Relaxed structures from a DFT study of a free-standing (010) film of 6 cation layers cut from monoclinic (P21/c) ZrO2; with 2 HF taken up on each face per 27 Å² cell

They can include metastable forms, forms that only their symmetry keeps from distorting, and reference structures, such as a clean host or a free molecule. Many lattices were held, and may come from another functional. Learned potentials proposed many of the starting structures, and made any amorphous part.

A film (4 F, 4 H, 24 O and 12 Zr atoms), relaxed in r2SCAN+rVV10:
44
Lattice="5.1297 0 0 0.84 5.2242 0 0 0 30.4" pbc="T T F"
H 3.84 0.412 7.009
F 0.586 0.657 6.982
H 1.274 4.065 7.194
F 3.251 2.609 7.43
O 3.14 0.089 7.597
O 0.877 3.39 7.765
Zr 1.707 1.524 8.382
Zr 4.291 3.727 8.924
O 5.093 1.792 9.496
O 2.269 0.099 9.934
O 2.738 2.706 10.008
O 5.458 4.394 10.45
Zr 3.899 1.108 11.042
Zr 2.088 4.138 11.501
O 0.502 0.853 12.122
O 3.24 2.517 12.535
O 3.656 5.131 12.623
O 0.933 3.468 13.063
Zr 1.666 1.525 13.674
Zr 4.31 3.718 14.11
O 5.042 1.775 14.727
O 2.318 0.114 15.157
O 2.738 2.726 15.243
O 5.462 4.387 15.673
Zr 3.89 1.106 16.29
Zr 2.086 4.137 16.726
O 0.513 0.856 17.337
O 3.236 2.519 17.777
O 3.66 5.13 17.865
O 0.922 3.466 18.278
Zr 1.667 1.527 18.899
Zr 4.319 3.721 19.358
O 5.037 1.783 19.95
O 2.318 0.095 20.392
O 2.689 2.712 20.466
O 5.513 4.405 20.904
Zr 3.871 1.117 21.476
Zr 2.127 4.137 22.018
O 0.458 0.779 22.634
O 3.559 2.701 22.804
F 3.671 5.222 22.969
H 0.854 1.455 23.206
H 4.26 3.026 23.389
F 1.004 3.272 23.418

A film (4 F, 4 H, 24 O and 12 Zr atoms), relaxed in r2SCAN+rVV10:
44
Lattice="5.1297 0 0 0.84 5.2242 0 0 0 30.4" pbc="T T F"
F 0.41 0.774 6.995
H 3.938 1.769 7.019
H 1.208 4.048 7.118
O 3.317 2.396 7.429
F 3.646 5.099 7.458
O 0.894 3.429 7.792
Zr 1.657 1.495 8.361
Zr 4.245 3.703 8.894
O 5.099 1.835 9.533
O 2.299 0.119 9.887
O 2.719 2.723 10.006
O 5.454 4.417 10.409
Zr 3.887 1.113 11.034
Zr 2.061 4.14 11.484
O 0.49 0.846 12.114
O 3.223 2.517 12.53
O 3.642 5.128 12.602
O 0.913 3.461 13.035
Zr 1.655 1.522 13.66
Zr 4.294 3.717 14.093
O 5.031 1.778 14.715
O 2.307 0.112 15.141
O 2.725 2.725 15.23
O 5.453 4.388 15.654
Zr 3.879 1.105 16.275
Zr 2.073 4.135 16.712
O 0.501 0.852 17.324
O 3.224 2.516 17.763
O 3.647 5.126 17.85
O 0.909 3.461 18.263
Zr 1.656 1.523 18.885
Zr 4.307 3.716 19.344
O 5.025 1.779 19.936
O 2.306 0.091 20.378
O 2.677 2.708 20.453
O 5.501 4.4 20.89
Zr 3.859 1.112 21.462
Zr 2.115 4.132 22.004
O 0.445 0.774 22.622
O 3.548 2.697 22.79
F 3.658 5.217 22.956
H 0.841 1.449 23.194
H 4.248 3.02 23.377
F 0.993 3.267 23.405

A film (4 F, 4 H, 24 O and 12 Zr atoms), relaxed in r2SCAN+rVV10:
44
Lattice="5.1297 0 0 0.84 5.2242 0 0 0 30.4" pbc="T T F"
F 0.424 0.779 7.006
H 3.95 1.772 7.032
H 1.22 4.05 7.131
O 3.328 2.399 7.443
F 3.659 5.102 7.471
O 0.906 3.432 7.807
Zr 1.669 1.497 8.375
Zr 4.256 3.706 8.908
O 5.11 1.838 9.547
O 2.311 0.122 9.901
O 2.731 2.726 10.021
O 5.465 4.42 10.423
Zr 3.898 1.116 11.049
Zr 2.073 4.142 11.499
O 0.5 0.848 12.13
O 3.235 2.519 12.545
O 3.653 5.13 12.616
O 0.924 3.463 13.048
Zr 1.666 1.525 13.674
Zr 4.307 3.72 14.108
O 5.047 1.785 14.736
O 2.318 0.116 15.154
O 2.738 2.728 15.245
O 5.467 4.397 15.664
Zr 3.887 1.108 16.292
Zr 2.086 4.137 16.726
O 0.504 0.851 17.352
O 3.233 2.518 17.784
O 3.655 5.131 17.855
O 0.92 3.461 18.27
Zr 1.653 1.531 18.901
Zr 4.318 3.728 19.351
O 5.045 1.808 19.977
O 2.311 0.114 20.379
O 2.73 2.735 20.499
O 5.53 4.451 20.853
Zr 3.836 1.095 21.492
Zr 2.089 4.11 22.025
O 0.486 0.821 22.593
F 3.239 2.491 22.928
O 3.748 5.012 22.957
H 0.8 1.439 23.268
F 0.844 3.392 23.394
H 4.37 4.385 23.368
